Relaxed point defects in CaNbO4 (P-1)

Each is one defect in a periodic cell, named by the atoms that it adds and removes. Nearby atoms may have rearranged, and its site needn't be the most stable one. Unless it was free, the lattice is the bulk crystal's, which may come from another functional.

Cr in place of one Nb atom (Ca12CrNb11O48, charge -3, atomic moments summing to 1.8 μB), loosely relaxed in r2SCAN:
72
Lattice="-3.4069 7.3231 5.9626 -10.5793 -0.0105 -0.0475 0.0457 -8.7915 5.9323" pbc="T T T"
Nb -1.169 -0.11 0.786
Nb -6.614 -0.11 0.971
O -0.56 -1.084 2.219
O -2.196 1.029 2.221
O -5.9 -1.059 2.36
O -7.413 1.15 2.363
O -2.448 -4.508 3.593
O -4.057 -2.385 3.557
O -1.823 0.897 3.606
O -3.345 3.065 3.625
O -7.735 -4.474 3.657
O -9.372 -2.37 3.671
O -7.075 0.981 3.762
O -8.696 3.053 3.761
Ca -6.285 -6.205 4.529
Ca -0.901 -6.158 4.52
Ca -10.894 -0.741 4.462
Ca -5.032 4.543 4.53
Ca -5.722 -0.809 4.596
Ca -10.256 4.595 4.575
Nb -3.315 -3.261 4.977
Cr -8.035 2.106 5.005
Nb -2.708 2.089 5.039
Nb -8.75 -3.35 5.095
O -1.865 -2.115 5.441
O -9.382 0.811 5.436
O -3.434 6.146 5.359
O -10.07 -4.675 5.519
O -4.789 -4.644 5.477
O -4.149 0.727 5.47
O -2.44 -7.537 5.643
O -6.573 3.108 5.614
O -8.787 6.112 5.628
O -7.243 -2.195 5.734
O -11.83 3.222 5.666
O -7.758 -7.502 5.754
O -2.115 -4.692 6.086
O -12.043 0.701 6.112
O -6.096 6.05 6.126
O -7.432 -4.71 6.187
O -6.83 0.632 6.241
O -10.382 -7.569 6.29
O -4.559 -2.194 6.275
O -3.905 3.148 6.334
O -5.081 -7.567 6.36
O -9.156 3.171 6.368
O -11.483 6.076 6.448
O -9.905 -2.249 6.479
Nb -5.949 -3.579 6.785
Nb -10.539 1.844 6.782
Nb -5.392 1.757 6.78
Nb -11.443 -3.499 7.018
Ca -7.654 4.678 7.249
Ca -3.588 -6.018 7.284
Ca -8.347 -0.705 7.339
Ca -3.022 -0.683 7.308
Ca -12.986 4.642 7.34
Ca -8.951 -6.083 7.367
O -2.219 -2.717 8.008
O -5.278 -4.544 8.194
O -6.852 -2.393 8.213
O -9.935 0.843 8.199
O -4.681 0.806 8.203
O -11.492 3.003 8.229
O -6.223 2.99 8.177
O -10.661 -4.642 8.252
O -13.164 -0.245 9.508
O -6.487 -2.562 9.591
O -8.009 -0.376 9.604
O -11.043 -2.164 9.795
Nb -12.4 -1.405 10.742
Nb -7.344 -1.339 11.017

Cr in place of one Nb atom (Ca12CrNb11O48, charge -2, atomic moments summing to 0.9 μB), loosely relaxed in r2SCAN:
72
Lattice="-3.4069 7.3231 5.9626 -10.5793 -0.0105 -0.0475 0.0457 -8.7915 5.9323" pbc="T T T"
Nb -1.323 -0.183 0.849
Nb -6.796 -0.087 1.048
O -8.091 0.716 2.043
O -2.161 1.073 2.245
O -5.987 -1.161 2.326
O -0.688 -1.154 2.276
O -7.707 -4.483 3.557
O -9.226 -2.294 3.57
O -1.75 0.943 3.613
O -3.329 3.088 3.595
O -2.483 -4.501 3.68
O -3.95 -2.241 3.664
O -8.599 3.065 3.682
O -6.685 1.321 4.061
Ca -10.814 -0.724 4.443
Ca -6.243 -6.157 4.461
Ca -10.272 4.59 4.544
Ca -0.978 -6.203 4.551
Ca -5.652 -0.713 4.585
Ca -5.105 4.485 4.575
Cr -7.886 2.115 4.866
Nb -8.588 -3.295 4.962
Nb -3.31 -3.239 5.046
Nb -2.69 2.123 5.016
O -7.792 -7.525 5.369
O -10.034 -4.639 5.411
O -9.185 0.875 5.375
O -4.757 -4.617 5.486
O -4.051 0.738 5.519
O -8.853 6.085 5.531
O -3.58 6.067 5.527
O -7.121 -2.197 5.646
O -1.799 -2.149 5.648
O -2.537 -7.568 5.702
O -11.816 3.232 5.65
O -6.644 3.113 5.811
O -11.922 0.705 6.026
O -7.397 -4.71 6.144
O -11.497 6.029 6.089
O -10.448 -7.604 6.241
O -2.094 -4.677 6.2
O -3.914 3.218 6.243
O -6.222 6.019 6.204
O -9.756 -2.214 6.294
O -9.187 3.247 6.28
O -4.459 -2.237 6.434
O -5.217 -7.612 6.452
O -6.515 0.417 6.58
Nb -10.467 1.888 6.713
Nb -11.182 -3.584 6.764
Nb -5.932 -3.585 6.833
Nb -5.307 1.8 6.874
Ca -8.914 -6.126 7.278
Ca -3.641 -6.084 7.299
Ca -8.269 -0.694 7.343
Ca -2.921 -0.598 7.265
Ca -12.993 4.688 7.255
Ca -7.759 4.675 7.341
O -12.079 -2.384 8.133
O -9.847 0.886 8.128
O -11.49 2.997 8.142
O -10.49 -4.553 8.16
O -5.328 -4.607 8.221
O -6.858 -2.422 8.243
O -4.284 1.185 8.263
O -6.29 2.965 8.268
O -11.753 -2.589 9.513
O -2.882 -0.541 9.529
O -6.482 -2.559 9.625
O -8.081 -0.405 9.624
Nb -12.653 -1.368 10.901
Nb -7.466 -1.386 11.047

Cr in place of one Nb atom (Ca12CrNb11O48, atomic moments summing to 0.9 μB), loosely relaxed in r2SCAN:
72
Lattice="-3.4069 7.3231 5.9626 -10.5793 -0.0105 -0.0475 0.0457 -8.7915 5.9323" pbc="T T T"
Nb -1.312 -0.168 0.884
Nb -6.617 -0.128 0.932
O -5.992 -1.159 2.301
O -0.676 -1.159 2.283
O -2.211 1.038 2.28
O -7.472 1.093 2.354
O -7.667 -4.444 3.591
O -2.399 -4.439 3.622
O -9.251 -2.29 3.596
O -3.961 -2.262 3.639
O -3.335 3.101 3.647
O -1.829 0.897 3.652
O -7.09 0.979 3.727
O -8.592 2.91 3.744
Ca -6.259 -6.17 4.498
Ca -0.986 -6.163 4.514
Ca -10.904 -0.786 4.494
Ca -5.675 -0.772 4.541
Ca -5.08 4.532 4.554
Ca -10.323 4.581 4.578
Nb -8.605 -3.279 4.992
Nb -3.311 -3.253 5.027
Cr -8.043 2.11 5.046
Nb -2.725 2.105 5.051
O -9.371 0.815 5.413
O -10.03 -4.638 5.456
O -4.737 -4.629 5.476
O -4.157 0.742 5.506
O -8.857 6.124 5.539
O -3.553 6.122 5.496
O -6.635 3.136 5.646
O -7.779 -7.524 5.682
O -2.486 -7.547 5.675
O -7.147 -2.169 5.684
O -1.839 -2.16 5.71
O -11.829 3.205 5.678
O -7.386 -4.694 6.135
O -12.047 0.683 6.113
O -6.883 0.74 6.13
O -2.077 -4.68 6.188
O -6.19 6.042 6.182
O -11.484 6.08 6.193
O -10.413 -7.597 6.333
O -9.787 -2.215 6.328
O -9.112 3.109 6.308
O -5.125 -7.593 6.375
O -4.49 -2.22 6.381
O -3.937 3.157 6.359
Nb -11.19 -3.584 6.812
Nb -5.921 -3.581 6.814
Nb -10.567 1.791 6.775
Nb -5.388 1.786 6.804
Ca -8.884 -6.073 7.286
Ca -3.609 -6.049 7.315
Ca -8.285 -0.673 7.303
Ca -3 -0.663 7.332
Ca -12.988 4.671 7.299
Ca -7.701 4.668 7.32
O -5.302 -4.581 8.213
O -10.461 -4.54 8.216
O -12.118 -2.403 8.204
O -6.854 -2.399 8.212
O -9.971 0.787 8.182
O -4.768 0.765 8.206
O -11.428 3.04 8.174
O -6.217 3.016 8.218
O -6.501 -2.56 9.591
O -11.738 -2.535 9.579
O -13.266 -0.311 9.551
O -8.004 -0.343 9.586
Nb -12.65 -1.315 10.954
Nb -7.371 -1.332 10.986

C in place of one O atom (CCa12Nb12O47, charge -2), loosely relaxed in r2SCAN:
72
Lattice="-3.4069 7.3231 5.9626 -10.5793 -0.0105 -0.0475 0.0457 -8.7915 5.9323" pbc="T T T"
Nb -1.168 -0.081 0.764
Nb -6.584 -0.045 0.892
O -7.531 1.401 2.052
O -0.549 -1.026 2.21
O -2.194 1.059 2.218
O -5.809 -0.931 2.289
C -7.741 1.46 3.341
O -2.325 -4.405 3.639
O -7.666 -4.312 3.636
O -4.088 -2.46 3.608
O -1.893 0.885 3.617
O -3.398 3.094 3.624
O -9.42 -2.317 3.675
O -7.291 0.394 4.055
Ca -6.245 -6.105 4.506
Ca -0.881 -6.143 4.527
Ca -10.994 -0.769 4.465
Ca -5.006 4.618 4.528
Ca -5.613 -0.952 4.574
Ca -10.395 4.711 4.628
Nb -3.294 -3.304 5.041
Nb -2.769 2.102 5.022
Nb -8.752 -3.272 5.083
Nb -7.928 1.953 5.263
O -4.283 0.797 5.446
O -3.425 6.153 5.36
O -7.733 -7.49 5.526
O -10.059 -4.635 5.493
O -2.435 -7.492 5.642
O -4.743 -4.639 5.557
O -1.915 -2.093 5.58
O -9.615 0.68 5.597
O -11.864 3.217 5.614
O -8.8 6.166 5.561
O -6.472 3.243 5.704
O -7.275 -2.136 5.786
O -7.418 -4.673 6.118
O -2.051 -4.717 6.122
O -6.108 6.105 6.132
O -10.386 -7.557 6.19
O -12.218 0.735 6.229
O -9.23 3.224 6.154
O -5.078 -7.503 6.325
O -4.585 -2.198 6.313
O -3.852 3.177 6.382
O -11.452 6.104 6.352
O -9.953 -2.264 6.51
O -6.941 0.786 6.605
Nb -5.986 -3.556 6.823
Nb -10.684 1.818 6.794
Nb -5.309 1.845 6.89
Ca -9.031 -6.028 7.049
Nb -11.427 -3.528 7.111
Ca -3.607 -5.985 7.297
Ca -3.056 -0.772 7.342
Ca -12.971 4.722 7.327
Ca -7.65 4.763 7.272
Ca -8.48 -0.728 7.424
O -2.3 -2.885 8.071
O -5.375 -4.56 8.226
O -6.915 -2.394 8.234
O -4.63 0.824 8.242
O -9.994 0.926 8.246
O -11.421 3.155 8.207
O -6.038 3.191 8.219
O -10.478 -4.656 8.304
O -13.196 -0.256 9.45
O -6.516 -2.547 9.604
O -11.053 -2.166 9.621
O -7.966 -0.278 9.595
Nb -12.385 -1.413 10.637
Nb -7.331 -1.269 10.997

C in place of one O atom (CCa12Nb12O47), loosely relaxed in r2SCAN:
72
Lattice="-3.4069 7.3231 5.9626 -10.5793 -0.0105 -0.0475 0.0457 -8.7915 5.9323" pbc="T T T"
Nb -6.651 -0.172 0.946
Nb -1.341 -0.173 0.886
O -0.672 -1.162 2.265
O -2.246 1.018 2.282
O -6.186 -1.193 2.405
C -7.153 1.06 2.824
O -6.236 1.646 3.475
O -8.555 3.252 3.507
O -7.727 -4.492 3.583
O -2.449 -4.495 3.622
O -9.281 -2.308 3.589
O -3.983 -2.304 3.601
O -1.835 0.881 3.646
O -3.32 3.118 3.657
Ca -6.3 -6.19 4.506
Ca -1.014 -6.175 4.516
Ca -10.938 -0.807 4.488
Ca -5.064 4.542 4.548
Ca -10.304 4.586 4.513
Ca -5.564 -0.846 4.594
Nb -7.941 2.074 4.785
Nb -8.627 -3.289 4.981
Nb -3.349 -3.295 5.01
Nb -2.702 2.107 5.047
O -9.401 0.738 5.343
O -10.068 -4.639 5.47
O -4.786 -4.638 5.464
O -4.1 0.719 5.522
O -3.576 6.151 5.462
O -8.855 6.093 5.628
O -2.527 -7.546 5.675
O -7.164 -2.18 5.659
O -1.893 -2.163 5.695
O -11.813 3.217 5.654
O -6.533 3.192 5.724
O -7.815 -7.529 5.802
O -6.771 0.643 6.034
O -7.417 -4.699 6.145
O -12.027 0.687 6.117
O -2.134 -4.676 6.163
O -9.142 3.131 6.171
O -6.207 6.039 6.188
O -11.54 6.087 6.202
O -10.464 -7.585 6.321
O -9.799 -2.227 6.327
O -4.52 -2.219 6.344
O -5.164 -7.602 6.396
O -3.887 3.123 6.392
Nb -10.532 1.809 6.721
Nb -11.255 -3.554 6.79
Nb -5.95 -3.58 6.817
Nb -5.356 1.77 6.791
Ca -9.02 -5.988 7.238
Ca -3.649 -6.063 7.342
Ca -8.268 -0.672 7.275
Ca -3.003 -0.642 7.332
Ca -12.984 4.647 7.301
Ca -7.709 4.614 7.29
O -9.857 0.876 8.146
O -10.664 -4.571 8.193
O -5.27 -4.537 8.21
O -6.868 -2.398 8.219
O -12.097 -2.321 8.196
O -4.771 0.75 8.217
O -11.446 3.003 8.156
O -6.246 2.962 8.215
O -6.532 -2.56 9.601
O -11.714 -2.467 9.569
O -8.092 -0.412 9.597
O -13.231 -0.262 9.564
Nb -12.669 -1.301 10.965
Nb -7.407 -1.342 11.013

C in place of one O atom (CCa12Nb12O47, charge +2), loosely relaxed in r2SCAN:
72
Lattice="-3.4069 7.3231 5.9626 -10.5793 -0.0105 -0.0475 0.0457 -8.7915 5.9323" pbc="T T T"
Nb -6.617 -0.174 0.793
Nb -1.343 -0.141 0.894
O -7.878 1.126 2.087
O -6.063 -1.071 2.289
O -0.722 -1.134 2.294
O -2.186 1.112 2.284
C -7.529 1.525 3.233
O -7.681 -4.378 3.572
O -9.212 -2.154 3.587
O -2.457 -4.471 3.675
O -3.98 -2.299 3.669
O -1.815 0.955 3.655
O -3.397 3.137 3.669
O -6.407 1.249 3.771
Ca -6.247 -6.099 4.485
Ca -10.974 -0.796 4.496
Ca -10.473 4.659 4.546
Ca -0.997 -6.142 4.566
Ca -5.542 -0.847 4.567
Ca -5.063 4.62 4.56
Nb -8.601 -3.183 4.962
Nb -2.746 2.121 5.028
Nb -3.318 -3.281 5.077
Nb -7.89 1.958 5.294
O -10.056 -4.562 5.393
O -7.753 -7.551 5.503
O -9.4 0.716 5.485
O -8.896 6.124 5.491
O -3.59 6.14 5.528
O -4.736 -4.628 5.56
O -4.166 0.779 5.557
O -2.52 -7.499 5.695
O -1.852 -2.164 5.726
O -7.159 -2.098 5.7
O -11.871 3.23 5.665
O -6.572 3.275 5.78
O -7.398 -4.634 6.079
O -12.076 0.696 6.145
O -9.199 3.193 6.119
O -2.07 -4.677 6.228
O -11.53 6.081 6.156
O -6.245 6.098 6.217
O -10.455 -7.568 6.256
O -9.819 -2.187 6.312
O -5.172 -7.58 6.389
O -4.516 -2.211 6.393
O -6.847 0.716 6.361
O -3.889 3.195 6.424
Nb -11.188 -3.561 6.82
Nb -5.959 -3.557 6.847
Nb -10.667 1.836 6.783
Nb -5.25 1.875 6.925
Ca -8.996 -5.976 6.957
Ca -3.659 -6.028 7.341
Ca -3.004 -0.681 7.33
Ca -13.01 4.739 7.321
Ca -8.368 -0.739 7.397
Ca -7.718 4.736 7.376
O -5.418 -4.6 8.248
O -10.328 -4.506 8.197
O -12.187 -2.435 8.177
O -6.885 -2.382 8.245
O -9.94 0.914 8.176
O -11.455 3.091 8.162
O -4.634 0.857 8.278
O -6.233 3.028 8.274
O -13.288 -0.31 9.507
O -11.867 -2.594 9.554
O -6.534 -2.534 9.622
O -8.007 -0.286 9.603
Nb -12.689 -1.303 10.903
Nb -7.372 -1.273 10.998

C in place of one O atom (CCa12Nb12O47, charge -1, atomic moments summing to 0.8 μB), loosely relaxed in r2SCAN:
72
Lattice="-3.4069 7.3231 5.9626 -10.5793 -0.0105 -0.0475 0.0457 -8.7915 5.9323" pbc="T T T"
Nb -6.555 -0.071 0.844
Nb -1.175 -0.09 0.782
O -7.466 1.484 2.085
O -0.572 -1.043 2.225
O -2.186 1.066 2.22
O -5.752 -0.84 2.294
C -7.679 1.439 3.345
O -2.343 -4.427 3.617
O -7.657 -4.317 3.63
O -4.114 -2.488 3.606
O -1.871 0.899 3.614
O -3.388 3.107 3.623
O -9.388 -2.291 3.667
O -7.352 0.366 4.028
Ca -6.247 -6.114 4.506
Ca -0.883 -6.145 4.521
Ca -11.002 -0.791 4.478
Ca -4.998 4.632 4.523
Ca -5.602 -0.969 4.577
Ca -10.404 4.694 4.611
Nb -3.303 -3.327 5.032
Nb -2.768 2.101 5.006
Nb -8.74 -3.263 5.073
Nb -7.95 1.945 5.331
O -4.3 0.805 5.416
O -3.41 6.14 5.385
O -10.056 -4.63 5.469
O -7.731 -7.498 5.581
O -2.426 -7.495 5.638
O -4.744 -4.654 5.565
O -1.925 -2.116 5.573
O -9.596 0.692 5.591
O -11.869 3.213 5.622
O -8.799 6.156 5.559
O -6.491 3.222 5.671
O -7.27 -2.129 5.785
O -7.414 -4.666 6.103
O -2.054 -4.728 6.114
O -6.106 6.102 6.126
O -10.38 -7.57 6.206
O -12.219 0.717 6.212
O -9.229 3.212 6.181
O -5.084 -7.501 6.291
O -4.578 -2.211 6.315
O -3.855 3.17 6.39
O -11.433 6.098 6.421
O -9.957 -2.26 6.488
O -6.94 0.77 6.57
Nb -5.984 -3.563 6.825
Nb -10.718 1.806 6.813
Nb -5.279 1.839 6.884
Ca -9.022 -6.011 7.015
Nb -11.413 -3.543 7.084
Ca -3.612 -5.99 7.294
Ca -12.986 4.715 7.339
Ca -7.638 4.779 7.286
Ca -8.482 -0.756 7.43
Ca -3.032 -0.806 7.351
O -2.251 -2.89 8.083
O -5.382 -4.572 8.232
O -6.919 -2.403 8.233
O -4.626 0.802 8.223
O -10.039 0.887 8.244
O -11.429 3.14 8.209
O -6.071 3.151 8.206
O -10.451 -4.653 8.292
O -13.193 -0.259 9.461
O -6.526 -2.556 9.603
O -7.946 -0.267 9.582
O -11.053 -2.159 9.693
Nb -12.405 -1.405 10.669
Nb -7.309 -1.258 10.981

C in place of one O atom (CCa12Nb12O47, charge +1, atomic moments summing to 0.9 μB), loosely relaxed in r2SCAN:
72
Lattice="-3.4069 7.3231 5.9626 -10.5793 -0.0105 -0.0475 0.0457 -8.7915 5.9323" pbc="T T T"
Nb -6.551 -0.141 0.786
Nb -1.193 -0.078 0.794
O -7.452 1.479 2.071
O -0.572 -1.035 2.221
O -2.17 1.081 2.223
O -5.849 -0.951 2.27
C -7.613 1.44 3.317
O -7.731 -4.379 3.629
O -2.329 -4.395 3.64
O -3.976 -2.368 3.641
O -1.888 0.897 3.618
O -3.403 3.103 3.625
O -9.363 -2.263 3.674
O -7.286 0.431 4.032
Ca -6.228 -6.115 4.482
Ca -11.043 -0.804 4.478
Ca -5.002 4.644 4.497
Ca -0.905 -6.106 4.552
Ca -5.566 -0.982 4.565
Ca -10.42 4.664 4.604
Nb -2.783 2.099 4.998
Nb -3.27 -3.293 5.073
Nb -8.717 -3.246 5.065
O -4.324 0.813 5.444
Nb -7.979 1.946 5.397
O -3.438 6.148 5.363
O -7.714 -7.594 5.486
O -10.105 -4.565 5.536
O -4.719 -4.636 5.539
O -9.595 0.776 5.474
O -8.811 6.137 5.504
O -11.886 3.207 5.625
O -6.549 3.211 5.6
O -2.431 -7.469 5.652
O -1.887 -2.126 5.72
O -7.252 -2.122 5.765
O -7.403 -4.673 6.067
O -6.107 6.111 6.133
O -10.345 -7.601 6.16
O -12.219 0.7 6.194
O -5.097 -7.544 6.303
O -2.047 -4.657 6.256
O -4.556 -2.217 6.341
O -9.221 3.194 6.275
O -11.444 6.063 6.281
O -3.881 3.182 6.399
O -9.918 -2.251 6.522
O -6.989 0.815 6.605
Nb -5.972 -3.578 6.818
Nb -10.766 1.809 6.827
Nb -5.264 1.858 6.911
Ca -8.998 -6.024 6.952
Nb -11.312 -3.526 7.146
Ca -3.629 -6.008 7.301
Ca -12.987 4.728 7.333
Ca -7.622 4.8 7.328
Ca -3.045 -0.783 7.357
Ca -8.441 -0.792 7.466
O -5.402 -4.606 8.215
O -6.882 -2.399 8.226
O -4.626 0.822 8.239
O -10.032 0.857 8.199
O -11.511 3.086 8.215
O -6.091 3.146 8.235
O -10.373 -4.68 8.291
O -2.25 -2.883 8.287
O -11.173 -2.252 9.446
O -13.214 -0.223 9.466
O -6.494 -2.534 9.595
O -7.93 -0.249 9.587
Nb -12.49 -1.421 10.629
Nb -7.29 -1.251 10.973

C in place of one O atom (CCa12Nb12O47, charge +4), loosely relaxed in r2SCAN:
72
Lattice="-3.4069 7.3231 5.9626 -10.5793 -0.0105 -0.0475 0.0457 -8.7915 5.9323" pbc="T T T"
Nb -6.577 -0.181 0.644
Nb -1.34 -0.204 0.891
O -6.113 -0.944 2.218
O -6.974 1.973 2.237
O -0.818 -1.243 2.28
O -2.116 1.104 2.262
O -9.21 -1.967 3.423
O -2.505 -4.497 3.632
O -1.775 0.999 3.641
O -6.574 1.558 3.649
O -8.938 2.841 3.648
O -3.383 3.158 3.639
O -7.204 -4.273 3.657
O -4.143 -2.336 3.736
Ca -6.11 -6.279 4.447
Ca -5.643 -0.628 4.39
Ca -0.977 -6.179 4.465
Ca -10.978 -0.688 4.453
Ca -10.442 4.519 4.475
Nb -8.724 -3.282 4.556
Ca -5.088 4.49 4.685
Nb -3.281 -3.299 5.014
Nb -2.759 2.131 5.031
Nb -8.098 2.1 5.095
O -9.942 -4.635 5.243
O -8.879 6.099 5.423
O -4.148 0.75 5.497
O -3.573 6.11 5.494
O -2.452 -7.547 5.631
O -7.089 -2.56 5.557
O -1.891 -2.111 5.621
O -9.473 0.742 5.585
O -7.779 -7.51 5.706
O -4.773 -4.622 5.7
O -11.915 3.217 5.78
O -6.69 3.228 5.826
O -6.834 0.618 6.024
O -2.008 -4.652 6.136
O -9.698 -2.234 6.065
O -12.085 0.723 6.146
O -11.508 6.065 6.096
O -5.081 -7.586 6.229
O -6.253 6.058 6.181
O -10.433 -7.645 6.308
O -3.992 3.141 6.375
O -9.277 3.153 6.422
O -4.461 -2.194 6.577
Nb -11.158 -3.454 6.705
Nb -5.878 -3.37 6.758
Nb -5.396 1.771 6.814
Nb -10.67 1.794 6.9
Ca -13.058 4.711 7.202
Ca -9.172 -6.111 7.289
Ca -3.449 -6.105 7.286
Ca -8.38 -0.693 7.28
Ca -2.974 -0.58 7.357
Ca -7.766 4.69 7.391
C -6.554 -5.651 7.706
O -10.443 -4.389 8.083
O -12.035 -2.296 8.108
O -6.857 -2.543 8.245
O -10.044 0.718 8.243
O -4.781 0.768 8.199
O -6.331 2.953 8.237
O -5.679 -4.963 8.306
O -11.653 2.88 8.584
O -11.742 -2.494 9.493
O -7.87 -0.367 9.481
O -13.272 -0.292 9.546
O -6.48 -2.693 9.597
Nb -12.678 -1.328 10.916
Nb -7.294 -1.323 10.93

C in place of one O atom (CCa12Nb12O47, charge +3, atomic moments summing to 0.8 μB), loosely relaxed in r2SCAN:
72
Lattice="-3.4069 7.3231 5.9626 -10.5793 -0.0105 -0.0475 0.0457 -8.7915 5.9323" pbc="T T T"
Nb -6.575 -0.223 0.796
Nb -1.381 -0.24 0.887
O -5.936 -1.206 2.174
O -0.884 -1.274 2.288
O -2.11 1.094 2.262
O -7.284 0.815 3.419
O -9.324 -2.017 3.45
O -2.499 -4.525 3.592
O -3.968 -2.271 3.642
O -1.742 0.995 3.635
O -7.244 -4.3 3.714
O -3.269 3.169 3.651
O -9.133 2.84 3.784
Ca -5.661 -0.624 4.318
Ca -6.194 -6.296 4.491
Ca -0.968 -6.208 4.469
Ca -10.992 -0.685 4.47
Nb -8.764 -3.296 4.577
Ca -10.462 4.506 4.557
Ca -5.029 4.491 4.703
Nb -8.014 1.799 4.815
Nb -3.244 -3.268 4.96
Nb -2.722 2.122 5.067
O -9.978 -4.653 5.281
O -7.11 -2.362 5.421
O -4.162 0.76 5.412
O -8.951 6.155 5.406
O -6.633 3.013 5.543
O -3.556 6.086 5.536
O -4.891 -4.465 5.564
O -1.817 -2.144 5.626
O -9.463 0.666 5.626
O -2.494 -7.567 5.651
O -7.809 -7.53 5.836
O -11.908 3.222 5.857
O -2.041 -4.666 6.111
O -12.071 0.731 6.099
O -6.275 6.007 6.132
O -9.662 -2.302 6.156
O -6.775 0.468 6.182
O -11.511 6.053 6.205
O -10.497 -7.671 6.301
O -5.116 -7.594 6.337
O -3.989 3.126 6.36
O -4.335 -2.057 6.473
O -9.291 3.12 6.539
Nb -5.864 -3.093 6.607
Nb -11.159 -3.509 6.726
Nb -5.386 1.681 6.79
Nb -10.605 1.817 6.906
Ca -13.093 4.669 7.241
Ca -3.411 -6.093 7.308
Ca -8.433 -0.671 7.327
Ca -7.723 4.554 7.302
Ca -2.852 -0.556 7.398
Ca -9.303 -6.275 7.519
O -7.081 -5.876 7.784
C -6.273 -4.99 7.764
O -10.556 -4.479 8.132
O -11.998 -2.306 8.147
O -6.781 -2.412 8.208
O -4.653 0.768 8.191
O -6.321 2.891 8.191
O -5.185 -4.686 8.292
O -10.075 0.709 8.285
O -11.743 2.82 8.694
O -11.723 -2.498 9.539
O -7.918 -0.337 9.539
O -6.494 -2.645 9.574
O -13.205 -0.289 9.6
Nb -12.648 -1.335 10.979
Nb -7.354 -1.328 10.959
